Relaxed structures: V(110) on HfO2(111) (baddeleyite structure)

The metal film is strained to fit the substrate, and the learned potential PET-MAD placed it. DFT then relaxed the substrate's upper half and the film's two nearest planes, with the rest of the film rigid.

The interface (12 Hf, 24 O and 32 V atoms), relaxed in r2SCAN+rVV10:
68
Lattice="7.2666 0 0 -3.1012 6.7019 0 0 0 26.8544" pbc="T T F"
O 3.306 3.54 5.5
O -1.061 2.864 5.762
O 1.013 5.406 5.832
O -2.454 6.222 6.024
Hf 2.962 5.239 6.432
Hf -0.739 4.831 6.505
Hf 4.325 2.302 6.684
Hf 0.366 1.568 6.77
O 5.73 0.674 7.08
O 2.417 1.566 7.152
O 4.611 4.088 7.614
O 0.294 3.426 7.744
O -0.493 5.786 8.302
O 2.439 5.121 8.471
O 0.431 0.906 8.705
O 4.34 1.839 8.887
Hf 5.83 0.379 9.336
Hf 2.438 0.87 9.251
Hf 0.58 4.411 9.484
Hf 4.009 3.909 9.595
O 2.105 2.952 9.924
O -1.278 3.957 10.148
O 0.886 6.374 10.331
O 3.658 5.635 10.602
O 6.234 1.378 11.115
O 1.819 0.756 11.323
O 4.042 3.04 11.553
O 0.72 4.094 11.79
Hf 2.214 2.658 12.172
Hf -1.265 3.158 12.178
Hf 0.207 6.137 12.335
Hf 4.135 6.665 12.3
O -1.604 5.225 12.544
O 2.29 6.209 13.305
O 0.146 1.917 13.401
O 3.161 1.222 13.469
V -1.553 5.301 14.629
V 1.064 3.934 14.824
V 3.194 4.853 14.767
V 6.337 0.563 14.873
V 1.492 1.262 14.85
V 3.848 2.429 14.852
V 0.845 6.496 14.88
V -1.04 2.913 14.99
V 2.657 0.515 16.988
V 5.018 1.387 17.002
V 0.144 2.153 17.04
V 2.429 3.06 16.969
V 4.741 3.897 16.977
V -0.168 4.7 16.971
V 2.142 5.562 16.982
V -2.761 6.354 16.966
V 6.308 0.513 19.14
V 1.379 1.35 19.14
V 3.716 2.188 19.14
V -1.213 3.026 19.14
V 1.124 3.864 19.14
V 3.462 4.701 19.14
V -1.468 5.539 19.14
V 0.87 6.377 19.14
V 2.675 0.513 21.245
V 5.012 1.35 21.245
V 0.083 2.188 21.245
V 2.42 3.026 21.245
V 4.758 3.864 21.245
V -0.172 4.701 21.245
V 2.166 5.539 21.245
V -2.764 6.377 21.245

The substrate's slab alone (12 Hf and 24 O atoms), relaxed in r2SCAN+rVV10:
36
Lattice="7.2666 0 0 -3.1012 6.7019 0 0 0 26.8544" pbc="T T F"
O 3.306 3.54 5.5
O -1.061 2.864 5.762
O 1.013 5.406 5.832
O -2.454 6.222 6.023
Hf 2.962 5.239 6.432
Hf -0.739 4.831 6.505
Hf 4.325 2.302 6.684
Hf 0.366 1.568 6.77
O 5.73 0.674 7.08
O 2.417 1.566 7.152
O 4.611 4.088 7.614
O 0.294 3.426 7.744
O -0.493 5.786 8.302
O 2.439 5.121 8.471
O 0.431 0.906 8.705
O 4.34 1.839 8.887
Hf 5.83 0.379 9.336
Hf 2.438 0.87 9.251
Hf 0.58 4.411 9.484
Hf 3.976 3.911 9.625
O 2.12 2.938 9.939
O -1.277 3.876 10.133
O 0.872 6.367 10.354
O 3.803 5.709 10.532
O 6.12 1.36 11.09
O 1.801 0.697 11.213
O 4.008 3.23 11.7
O 0.701 4.105 11.739
Hf 2.099 2.476 12.145
Hf -1.201 3.216 12.067
Hf 4.056 6.659 12.323
Hf 0.361 6.244 12.393
O -1.483 5.262 12.807
O 2.307 6.079 13.001
O 0.22 1.923 13.073
O 3.118 1.24 13.326

The strained film alone (32 V atoms), relaxed in r2SCAN+rVV10:
32
Lattice="7.2666 0 0 -3.1012 6.7019 0 0 0 26.8544" pbc="T T F"
V 1.357 0.703 15.509
V 3.694 1.541 15.509
V 6.032 2.379 15.509
V 1.102 3.216 15.509
V 3.44 4.054 15.509
V -1.49 4.892 15.509
V 0.848 5.73 15.509
V 3.185 6.568 15.509
V 4.992 0.702 17.571
V 0.062 1.54 17.571
V 2.4 2.377 17.571
V 4.737 3.215 17.571
V -0.192 4.053 17.571
V 2.145 4.891 17.571
V 4.482 5.728 17.571
V -0.447 6.566 17.571
V 1.359 0.7 19.731
V 3.696 1.538 19.731
V 6.034 2.376 19.731
V 1.104 3.213 19.731
V 3.442 4.051 19.731
V -1.487 4.889 19.731
V 0.85 5.727 19.731
V 3.187 6.565 19.731
V 4.992 0.7 21.835
V 0.063 1.538 21.835
V 2.4 2.376 21.835
V 4.738 3.214 21.835
V -0.192 4.051 21.835
V 2.146 4.889 21.835
V 4.483 5.727 21.835
V -0.446 6.565 21.835
